Relaxed surfaces of Hf2Te (C2/m)

Miller indices refer to the conventional cell with roughly a = 15.2 Å, b = 3.7 Å, c = 10.1 Å, beta = 90.3°. A slab's termination, or an adsorbate's site, needn't be the most stable one. Unless it was free, the lattice is the bulk crystal's, which may come from another functional.

A (100) slab (16 Hf and 8 Te atoms), relaxed in RPBE:
24
Lattice="3.7739 0 0 0 10.2413 0 0 0 27.87" pbc="T T F"
Te 0 8.069 7.403
Hf 1.887 5.8 7.762
Hf 0 3.429 7.875
Te 1.887 1.187 8.065
Hf 1.887 8.921 9.536
Hf 1.887 3.912 10.129
Hf 0 6.293 10.054
Hf 0 1.271 10.397
Te 0 8.898 11.793
Te 1.887 2.006 12.616
Hf 0 4.32 12.621
Hf 1.887 6.721 12.56
Hf 0 5.921 15.249
Hf 1.887 3.521 15.31
Te 1.887 8.235 15.254
Te 0 1.343 16.077
Hf 0 8.97 17.473
Hf 1.887 6.329 17.741
Hf 0 3.948 17.816
Hf 1.887 1.32 18.334
Te 1.887 9.055 19.805
Hf 0 6.812 19.995
Hf 1.887 4.441 20.108
Te 0 2.173 20.467

A (100) slab with S added as an adsorbate (32 Hf, 1 S and 16 Te atoms), relaxed in RPBE with the first 24 atoms held:
49
Lattice="7.5478 0 0 0 10.2413 0 0 0 27.87" pbc="T T F"
Te 0 8.069 6.153
Te 3.774 8.069 6.153
Hf 1.887 5.8 6.512
Hf 5.661 5.8 6.512
Hf 0 3.429 6.625
Hf 3.774 3.429 6.625
Te 1.887 1.187 6.815
Te 5.661 1.187 6.815
Hf 1.887 8.921 8.286
Hf 5.661 8.921 8.286
Hf 0 6.293 8.804
Hf 3.774 6.293 8.804
Hf 1.887 3.912 8.879
Hf 5.661 3.912 8.879
Hf 0 1.271 9.147
Hf 3.774 1.271 9.147
Te 0 8.898 10.543
Te 3.774 8.898 10.543
Hf 1.887 6.721 11.31
Hf 5.661 6.721 11.31
Te 1.887 2.006 11.366
Te 5.661 2.006 11.366
Hf 0 4.32 11.371
Hf 3.774 4.32 11.371
Hf 3.787 5.927 14.027
Hf 7.535 5.927 14.027
Te 1.887 8.228 13.962
Te 5.661 8.236 13.979
Hf 1.887 3.533 14.055
Hf 5.661 3.514 14.065
Te 0.008 1.347 14.782
Te 3.766 1.347 14.782
Hf 0.013 8.969 16.141
Hf 3.761 8.969 16.141
Hf 0.016 3.956 16.537
Hf 3.759 3.957 16.537
Hf 1.887 6.355 16.515
Hf 5.661 6.354 16.528
Hf 5.661 1.313 17.035
Hf 1.888 1.305 17.053
Te 5.661 8.976 18.385
Te 1.887 8.938 18.475
Hf 1.886 4.367 18.81
Hf 5.662 4.314 18.979
Hf 3.801 6.746 18.951
Hf 7.521 6.746 18.952
Te 3.776 2.087 19.2
Te 7.547 2.086 19.199
S 5.66 6.132 20.686

A (100) slab with S added as an adsorbate (32 Hf, 1 S and 16 Te atoms), relaxed in RPBE with the first 24 atoms held:
49
Lattice="7.5478 0 0 0 10.2413 0 0 0 27.87" pbc="T T F"
Te 0 8.069 6.153
Te 3.774 8.069 6.153
Hf 1.887 5.8 6.512
Hf 5.661 5.8 6.512
Hf 0 3.429 6.625
Hf 3.774 3.429 6.625
Te 1.887 1.187 6.815
Te 5.661 1.187 6.815
Hf 1.887 8.921 8.286
Hf 5.661 8.921 8.286
Hf 0 6.293 8.804
Hf 3.774 6.293 8.804
Hf 1.887 3.912 8.879
Hf 5.661 3.912 8.879
Hf 0 1.271 9.147
Hf 3.774 1.271 9.147
Te 0 8.898 10.543
Te 3.774 8.898 10.543
Hf 1.887 6.721 11.31
Hf 5.661 6.721 11.31
Te 1.887 2.006 11.366
Te 5.661 2.006 11.366
Hf 0 4.32 11.371
Hf 3.774 4.32 11.371
Hf 3.776 5.91 14.022
Hf 7.545 5.917 14.007
Te 1.887 8.221 14.005
Te 5.66 8.228 14.007
Hf 1.886 3.511 14.053
Hf 5.662 3.51 14.054
Te 3.776 1.338 14.782
Te 7.545 1.342 14.801
Hf 3.776 8.979 16.194
Hf 7.545 8.984 16.196
Hf 3.774 3.992 16.548
Hf 1.845 6.325 16.515
Hf 5.703 6.331 16.514
Hf 0 3.946 16.585
Hf 1.905 1.368 17.031
Hf 5.642 1.371 17.035
Te 1.907 9.125 18.51
Te 5.641 9.117 18.508
Hf 3.769 6.835 18.652
Hf 0.003 6.989 18.85
Hf 1.858 4.472 18.991
Hf 5.69 4.472 18.994
Te 0.001 2.1 19.149
Te 3.773 2.235 19.198
S 7.545 5.343 20.666
